Relaxed crystal structures

Li4MgWN4 (Pmmn), relaxed in r2SCAN:
{"group": "Pmmn", "origin": 2, "cell": {"a": 6.735, "b": 6.762, "c": 4.858}, "sites": [["W", "2b", 0.25, 0.75, 0.7152], ["Mg", "2a", 0.25, 0.25, 0.291], ["Li", "8g", 0.5064, 0.0577, 0.7569], ["N", "4e", 0.25, 0.9837, 0.5088], ["N", "4f", 0.5165, 0.25, 0.0768]]}

Li4ZnWN4 (Pmmn), relaxed in r2SCAN:
{"group": "Pmmn", "origin": 2, "cell": {"a": 6.627, "b": 6.69, "c": 4.88}, "sites": [["W", "2b", 0.25, 0.75, 0.7127], ["Zn", "2a", 0.25, 0.25, 0.2952], ["Li", "8g", 0.5091, 0.0566, 0.7582], ["N", "4e", 0.25, 0.9864, 0.51], ["N", "4f", 0.5137, 0.25, 0.0773]]}

Li3WO3N (R3m), relaxed in r2SCAN:
{"group": "R3m", "cell": {"a": 6.407, "c": 7.705}, "sites": [["W", "3a", 0, 0, 0], ["N", "3a", 0, 0, 0.2277], ["O", "9b", 0.8429, 0.1571, 0.9271], ["Li", "9b", 0.5001, 0.4999, 0.002]]}

Li3WO3N (P63mc), relaxed in r2SCAN:
{"group": "P6_3mc", "cell": {"a": 6.525, "c": 4.81}, "sites": [["W", "2b", "1/3", "2/3", 0], ["N", "2b", "1/3", "2/3", 0.3649], ["O", "6c", 0.1767, 0.8233, 0.899], ["Li", "6c", 0.8384, 0.1616, 0.9898]]}

Li3WO3N (I-43m), relaxed in r2SCAN:
{"group": "I-43m", "cell": {"a": 8.313}, "sites": [["W", "8c", 0.133, 0.133, 0.133], ["N", "8c", 0.8849, 0.8849, 0.8849], ["O", "24g", 0.1229, 0.1229, 0.3583], ["Li", "24g", 0.3765, 0.3765, 0.1132]]}

Li3WO3N (Pmn21), relaxed in r2SCAN:
{"group": "Pmn2_1", "cell": {"a": 6.587, "b": 5.633, "c": 4.799}, "sites": [["W", "2a", 0, 0.8367, 0], ["N", "2a", 0, 0.8352, 0.3662], ["O", "4b", 0.2304, 0.6763, 0.8984], ["O", "2a", 0, 0.151, 0.8998], ["Li", "4b", 0.2449, 0.338, 0.9892], ["Li", "2a", 0.5, 0.8139, 0.9887]]}

Li3WO3N (Pc), relaxed in r2SCAN:
{"group": "Pc", "cell": {"a": 5.177, "b": 5.885, "c": 5.139, "beta": 110.33}, "sites": [["W", "2a", 0.015, 0.1431, 0.24], ["N", "2a", 0.218, 0.1161, 0.0152], ["O", "2a", 0.7725, 0.107, 0.5227], ["O", "2a", 0.2316, 0.3553, 0.4916], ["O", "2a", 0.7534, 0.3595, 0.0416], ["Li", "2a", -0.0124, 0.6225, 0.248], ["Li", "2a", 0.503, 0.3947, 0.2709], ["Li", "2a", 0.5049, 0.8685, 0.2706]]}
